Relaxed structures from a DFT study of GaMe3 adsorbed on bare monoclinic ZrO2(-111)

They can include metastable forms and reference structures, such as a clean host or a free molecule. Learned potentials proposed many of the starting structures, and made any amorphous part.

A slab (C3GaH9O72Zr36), relaxed in r2SCAN+rVV10 with the first 36 atoms held:
121
Lattice="11.9703 0 0 -4.9808 11.1149 0 0 0 30" pbc="T T F"
O 8.003 3.232 5
O 2.352 6.937 5
O -3.298 10.642 5
O 10.682 0.442 5.446
O 5.032 4.147 5.446
O -0.619 7.852 5.446
O 4.436 0.532 5.537
O -1.214 4.237 5.537
O 5.106 7.942 5.537
O 8.232 0.659 5.926
Zr 9.528 2.347 5.899
O 2.582 4.364 5.926
Zr 3.877 6.052 5.899
O -3.069 8.069 5.926
Zr -1.773 9.757 5.899
O 1.8 2.027 6.142
O 8.12 5.732 6.142
O 2.47 9.437 6.142
Zr 3.832 2.599 6.155
Zr -1.819 6.304 6.155
Zr 4.501 10.009 6.155
Zr 6.307 0.128 6.431
Zr 0.589 0.353 6.428
Zr 0.657 3.833 6.431
Zr 6.909 4.058 6.428
Zr 6.976 7.538 6.431
Zr 1.258 7.763 6.428
O 5.876 2.143 6.948
O 0.226 5.848 6.948
O 6.546 9.553 6.948
O -0.562 2.257 7.149
O 5.758 5.962 7.149
O 0.108 9.667 7.149
O 8.593 3.098 7.498
O 2.943 6.803 7.498
O -2.708 10.508 7.498
O 3.774 2.946 8.137
O -1.879 6.663 8.145
O 4.442 10.357 8.133
O 6.686 0.215 8.508
O 1.042 3.915 8.511
O 7.368 7.625 8.517
O 0.244 0.297 8.739
O 6.566 4.01 8.736
O 0.908 7.713 8.738
Zr 5.54 2.066 9.048
Zr -0.113 5.774 9.049
Zr 6.216 9.476 9.052
O 4.247 0.471 9.221
O -1.396 4.176 9.208
O 4.926 7.881 9.221
Zr -0.277 2.284 9.287
Zr 6.044 5.993 9.288
Zr 0.39 9.702 9.299
Zr 8.619 3.61 9.514
Zr 2.966 7.311 9.51
Zr -2.684 11.003 9.531
O 9.735 1.726 9.584
O 4.082 5.423 9.58
O -1.561 9.127 9.609
Zr 8.448 0.132 9.744
Zr 2.798 3.832 9.749
Zr -2.85 7.535 9.784
O 1.785 1.878 10.075
O 8.106 5.602 10.085
O 2.448 9.301 10.065
O 7.293 1.976 10.293
O 1.646 5.685 10.289
O -4.003 9.386 10.32
O 5.227 10.383 10.64
O 4.576 2.96 10.664
O -1.086 6.637 10.681
O -0.263 2.764 11.311
O 6.04 6.429 11.312
O 0.413 10.213 11.32
O 8.899 3.624 11.642
O 3.255 7.336 11.646
O -2.411 11.034 11.705
O 8.117 0.05 11.849
O 2.456 3.757 11.84
O -3.173 7.464 11.904
Zr 1.434 1.83 12.37
Zr 7.693 2.065 12.373
Zr 7.748 5.537 12.381
Zr 2.035 5.76 12.368
Zr 2.104 9.239 12.357
Zr -3.645 9.476 12.427
Zr 4.511 3.324 12.642
Zr 5.161 10.692 12.625
O 0.201 0.152 12.682
O 6.555 3.869 12.698
Zr -1.115 6.94 12.676
O 0.902 7.556 12.664
O 6.372 8.916 12.693
O 5.768 1.548 12.892
Zr -1.196 3.511 12.913
O 0.114 5.207 12.867
Zr 5.116 7.248 12.887
Zr -0.475 11.005 12.947
O -1.65 9.054 13.234
O 9.549 1.662 13.277
O 3.315 1.794 13.33
O 3.897 5.357 13.272
O -2.345 5.394 13.351
O 3.976 9.152 13.362
O 0.344 2.647 13.807
O 6.658 6.4 13.802
O 1.06 10.08 13.794
H 7.557 8.288 14.904
H -4.365 10.083 14.974
Ga -1.876 9.099 15.227
H 3.69 0.633 15.287
H 0.086 7.435 15.291
C -3.879 9.155 15.303
H -1.446 6.499 15.37
C -0.937 7.417 15.684
C -1.077 10.823 15.838
H -0.005 10.75 16.015
H -4.061 9.136 16.383
H -0.84 7.332 16.769
H -1.573 10.996 16.799

A slab (C3GaH9O72Zr36), relaxed in r2SCAN+rVV10 with the first 36 atoms held:
121
Lattice="11.9703 0 0 -4.9808 11.1149 0 0 0 30" pbc="T T F"
O 8.003 3.232 5
O 2.352 6.937 5
O -3.298 10.642 5
O 10.682 0.442 5.446
O 5.032 4.147 5.446
O -0.619 7.852 5.446
O 4.436 0.532 5.537
O -1.214 4.237 5.537
O 5.106 7.942 5.537
O 8.232 0.659 5.926
Zr 9.528 2.347 5.899
O 2.582 4.364 5.926
Zr 3.877 6.052 5.899
O -3.069 8.069 5.926
Zr -1.773 9.757 5.899
O 1.8 2.027 6.142
O 8.12 5.732 6.142
O 2.47 9.437 6.142
Zr 3.832 2.599 6.155
Zr -1.819 6.304 6.155
Zr 4.501 10.009 6.155
Zr 6.307 0.128 6.431
Zr 0.589 0.353 6.428
Zr 0.657 3.833 6.431
Zr 6.909 4.058 6.428
Zr 6.976 7.538 6.431
Zr 1.258 7.763 6.428
O 5.876 2.143 6.948
O 0.226 5.848 6.948
O 6.546 9.553 6.948
O -0.562 2.257 7.149
O 5.758 5.962 7.149
O 0.108 9.667 7.149
O 8.593 3.098 7.498
O 2.943 6.803 7.498
O -2.708 10.508 7.498
O 3.776 2.955 8.138
O -1.874 6.656 8.136
O 4.445 10.369 8.139
O 6.697 0.216 8.513
O 1.044 3.922 8.514
O 7.362 7.625 8.509
O 0.24 0.31 8.742
O 6.561 4.006 8.738
O 0.911 7.711 8.736
Zr 5.543 2.068 9.048
Zr -0.104 5.774 9.048
Zr 6.206 9.485 9.054
O 4.253 0.472 9.197
O -1.4 4.178 9.206
O 4.919 7.882 9.196
Zr -0.286 2.302 9.318
Zr 6.045 5.998 9.285
Zr 0.396 9.701 9.289
Zr 8.62 3.609 9.517
Zr 2.969 7.313 9.52
Zr -2.682 11.014 9.503
O 9.737 1.724 9.611
O 4.092 5.426 9.602
O -1.56 9.133 9.595
Zr -2.85 7.539 9.746
Zr 8.455 0.118 9.766
Zr 2.804 3.84 9.752
O 1.781 1.893 10.068
O 8.099 5.596 10.064
O 2.449 9.296 10.068
O 7.301 1.982 10.298
O 1.647 5.682 10.301
O -3.998 9.393 10.282
O 4.564 2.938 10.669
O -1.078 6.654 10.662
O 5.226 10.341 10.678
O -0.256 2.811 11.345
O 6.066 6.52 11.303
O 0.416 10.205 11.309
O -2.383 11.06 11.643
O 8.917 3.658 11.676
O 3.252 7.337 11.658
O -3.19 7.474 11.835
O 8.098 0.036 11.862
O 2.467 3.751 11.852
Zr 1.471 1.806 12.298
Zr 7.684 2.061 12.362
Zr 7.746 5.556 12.36
Zr 2.032 5.759 12.384
Zr 2.111 9.242 12.377
Zr -3.619 9.473 12.36
O 0.23 0.167 12.569
O 6.542 3.871 12.635
Zr -1.135 7.024 12.639
Zr 4.513 3.3 12.653
O 0.895 7.565 12.657
Zr 5.183 10.713 12.681
O 5.767 1.536 12.901
O 0.113 5.22 12.93
Zr 5.134 7.262 12.912
O 6.445 8.944 12.899
Zr -0.506 10.957 12.912
Zr -1.235 3.582 12.973
O 9.573 1.641 13.186
O 3.31 1.742 13.347
O 3.904 5.359 13.27
O -2.343 5.502 13.309
O -1.744 9.075 13.259
O 3.982 9.145 13.356
O 0.393 2.591 13.816
O 6.655 6.362 13.799
O 1.011 10.063 13.806
H 9.193 3.535 15.019
H 6.614 10.824 14.988
H 9.939 0.316 15.344
C 10.994 0.355 15.639
Ga -0.299 2.231 15.608
C 10.123 3.6 15.601
H -1.582 4.655 15.685
H 9.786 3.302 16.602
H 1.402 3.866 16.6
H 6.072 11.019 16.633
H 2.028 2.216 16.672
C 1.134 2.828 16.811
H 0.845 2.761 17.861

A slab (C3GaH9O72Zr36), relaxed in r2SCAN+rVV10 with the first 36 atoms held:
121
Lattice="11.9703 0 0 -4.9808 11.1149 0 0 0 30" pbc="T T F"
O 8.003 3.232 5
O 2.352 6.937 5
O -3.298 10.642 5
O 10.682 0.442 5.446
O 5.032 4.147 5.446
O -0.619 7.852 5.446
O 4.436 0.532 5.537
O -1.214 4.237 5.537
O 5.106 7.942 5.537
O 8.232 0.659 5.926
Zr 9.528 2.347 5.899
O 2.582 4.364 5.926
Zr 3.877 6.052 5.899
O -3.069 8.069 5.926
Zr -1.773 9.757 5.899
O 1.8 2.027 6.142
O 8.12 5.732 6.142
O 2.47 9.437 6.142
Zr 3.832 2.599 6.155
Zr -1.819 6.304 6.155
Zr 4.501 10.009 6.155
Zr 6.307 0.128 6.431
Zr 0.589 0.353 6.428
Zr 0.657 3.833 6.431
Zr 6.909 4.058 6.428
Zr 6.976 7.538 6.431
Zr 1.258 7.763 6.428
O 5.876 2.143 6.948
O 0.226 5.848 6.948
O 6.546 9.553 6.948
O -0.562 2.257 7.149
O 5.758 5.962 7.149
O 0.108 9.667 7.149
O 8.593 3.098 7.498
O 2.943 6.803 7.498
O -2.708 10.508 7.498
O 3.776 2.955 8.138
O -1.874 6.656 8.136
O 4.445 10.369 8.139
O 6.696 0.215 8.513
O 1.044 3.922 8.514
O 7.362 7.625 8.509
O 0.24 0.309 8.742
O 6.561 4.006 8.738
O 0.911 7.711 8.736
Zr 5.542 2.067 9.048
Zr -0.104 5.774 9.048
Zr 6.206 9.484 9.054
O 4.253 0.472 9.198
O -1.4 4.178 9.206
O 4.919 7.882 9.196
Zr -0.286 2.301 9.318
Zr 6.044 5.998 9.285
Zr 0.396 9.7 9.289
Zr 8.62 3.609 9.517
Zr 2.969 7.313 9.52
Zr -2.682 11.013 9.503
O 9.736 1.724 9.611
O 4.092 5.426 9.602
O -1.56 9.132 9.595
Zr -2.85 7.538 9.746
Zr 8.455 0.118 9.766
Zr 2.804 3.84 9.752
O 1.781 1.892 10.068
O 8.098 5.596 10.064
O 2.449 9.296 10.068
O 7.301 1.981 10.298
O 1.647 5.681 10.301
O -3.998 9.392 10.282
O 4.564 2.937 10.669
O -1.079 6.653 10.662
O 5.225 10.34 10.678
O -0.256 2.812 11.345
O 6.066 6.519 11.303
O 0.416 10.204 11.309
O -2.383 11.059 11.643
O 8.916 3.658 11.675
O 3.252 7.337 11.658
O -3.191 7.473 11.835
O 8.098 0.035 11.862
O 2.466 3.75 11.852
Zr 1.471 1.805 12.299
Zr 7.683 2.06 12.361
Zr 7.745 5.555 12.36
Zr 2.032 5.758 12.384
Zr 2.111 9.242 12.377
Zr -3.619 9.472 12.359
O 0.23 0.166 12.567
O 6.541 3.871 12.635
Zr -1.136 7.022 12.639
Zr 4.512 3.299 12.653
O 0.894 7.564 12.657
Zr 5.182 10.712 12.683
O 5.766 1.536 12.901
O 0.113 5.219 12.931
Zr 5.134 7.261 12.912
O 6.445 8.943 12.898
Zr -0.506 10.957 12.912
Zr -1.236 3.581 12.972
O 9.572 1.641 13.184
O 3.309 1.741 13.347
O 3.904 5.358 13.27
O -2.343 5.5 13.31
O -1.744 9.074 13.259
O 3.981 9.143 13.356
O 0.389 2.587 13.817
O 6.655 6.361 13.799
O 1.011 10.062 13.806
H 9.192 3.533 15.02
H 6.595 10.803 14.974
H 9.92 0.3 15.331
C 10.976 0.336 15.625
Ga -0.311 2.211 15.605
C 10.12 3.588 15.606
H -1.575 4.641 15.695
H 9.778 3.29 16.605
H 1.406 3.817 16.619
H 6.052 10.995 16.616
H 2.007 2.158 16.687
C 1.121 2.782 16.821
H 0.821 2.713 17.869

A slab (C3GaH9O72Zr36), relaxed in r2SCAN+rVV10 with the first 36 atoms held:
121
Lattice="11.9703 0 0 -4.9808 11.1149 0 0 0 30" pbc="T T F"
O 8.003 3.232 5
O 2.352 6.937 5
O -3.298 10.642 5
O 10.682 0.442 5.446
O 5.032 4.147 5.446
O -0.619 7.852 5.446
O 4.436 0.532 5.537
O -1.214 4.237 5.537
O 5.106 7.942 5.537
O 8.232 0.659 5.926
Zr 9.528 2.347 5.899
O 2.582 4.364 5.926
Zr 3.877 6.052 5.899
O -3.069 8.069 5.926
Zr -1.773 9.757 5.899
O 1.8 2.027 6.142
O 8.12 5.732 6.142
O 2.47 9.437 6.142
Zr 3.832 2.599 6.155
Zr -1.819 6.304 6.155
Zr 4.501 10.009 6.155
Zr 6.307 0.128 6.431
Zr 0.589 0.353 6.428
Zr 0.657 3.833 6.431
Zr 6.909 4.058 6.428
Zr 6.976 7.538 6.431
Zr 1.258 7.763 6.428
O 5.876 2.143 6.948
O 0.226 5.848 6.948
O 6.546 9.553 6.948
O -0.562 2.257 7.149
O 5.758 5.962 7.149
O 0.108 9.667 7.149
O 8.593 3.098 7.498
O 2.943 6.803 7.498
O -2.708 10.508 7.498
O 3.776 2.955 8.138
O -1.874 6.656 8.136
O 4.445 10.369 8.139
O 6.696 0.215 8.513
O 1.043 3.922 8.514
O 7.362 7.625 8.509
O 0.24 0.31 8.742
O 6.561 4.006 8.738
O 0.911 7.711 8.736
Zr 5.542 2.067 9.048
Zr -0.104 5.774 9.048
Zr 6.206 9.484 9.054
O 4.253 0.472 9.197
O -1.4 4.178 9.206
O 4.919 7.882 9.196
Zr -0.286 2.302 9.318
Zr 6.044 5.998 9.285
Zr 0.396 9.701 9.289
Zr 8.62 3.609 9.517
Zr 2.969 7.313 9.52
Zr -2.682 11.014 9.503
O 9.736 1.724 9.611
O 4.092 5.426 9.602
O -1.56 9.132 9.595
Zr -2.851 7.538 9.746
Zr 8.455 0.118 9.766
Zr 2.804 3.84 9.752
O 1.781 1.893 10.068
O 8.098 5.596 10.063
O 2.449 9.296 10.068
O 7.301 1.982 10.298
O 1.646 5.681 10.301
O -3.998 9.393 10.282
O 4.564 2.937 10.669
O -1.079 6.654 10.662
O 5.225 10.341 10.678
O -0.256 2.811 11.345
O 6.066 6.52 11.303
O 0.416 10.204 11.309
O -2.383 11.06 11.643
O 8.916 3.658 11.675
O 3.252 7.337 11.658
O -3.191 7.474 11.835
O 8.098 0.036 11.862
O 2.466 3.75 11.852
Zr 1.471 1.806 12.299
Zr 7.684 2.06 12.361
Zr 7.745 5.556 12.36
Zr 2.032 5.758 12.384
Zr 2.111 9.242 12.377
Zr -3.619 9.473 12.359
O 0.23 0.167 12.568
O 6.541 3.871 12.635
Zr -1.136 7.023 12.639
Zr 4.512 3.299 12.653
O 0.894 7.564 12.657
Zr 5.182 10.713 12.682
O 5.766 1.536 12.901
O 0.113 5.219 12.93
Zr 5.134 7.261 12.912
O 6.445 8.944 12.898
Zr -0.506 10.957 12.912
Zr -1.236 3.581 12.973
O 9.572 1.641 13.184
O 3.309 1.742 13.347
O 3.904 5.358 13.27
O -2.343 5.501 13.309
O -1.745 9.075 13.259
O 3.981 9.144 13.356
O 0.39 2.588 13.817
O 6.655 6.362 13.799
O 1.011 10.063 13.806
H 9.188 3.534 15.014
H 6.596 10.814 14.978
H 9.922 0.308 15.337
C 10.978 0.345 15.63
Ga -0.31 2.22 15.605
C 10.116 3.594 15.599
H -1.585 4.648 15.687
H 9.776 3.295 16.599
H 1.396 3.839 16.62
H 6.057 11.006 16.622
H 2.01 2.184 16.681
C 1.119 2.801 16.82
H 0.823 2.727 17.868
